Relaxed crystal structures

CaCoH3 (Pm-3m), relaxed in PBE:
{"group": "Pm-3m", "cell": {"a": 3.52}, "sites": [["Ca", "1a", 0, 0, 0], ["Co", "1b", 0.5, 0.5, 0.5], ["H", "3c", 0, 0.5, 0.5]]}

HfCoH3 (Cmcm), relaxed in PBE:
{"group": "Cmcm", "cell": {"a": 3.472, "b": 10.37, "c": 4.305}, "sites": [["Hf", "4c", 0, 0.1333, 0.25], ["Co", "4c", 0, 0.4253, 0.25], ["H", "4c", 0, 0.9251, 0.25], ["H", "8f", 0, 0.3105, 0.5049]]}

CoGe (P6/mmm), relaxed in PBE:
{"group": "P6/mmm", "cell": {"a": 4.983, "c": 3.88}, "sites": [["Co", "3f", 0.5, 0, 0], ["Ge", "1a", 0, 0, 0], ["Ge", "2d", "1/3", "2/3", 0.5]]}
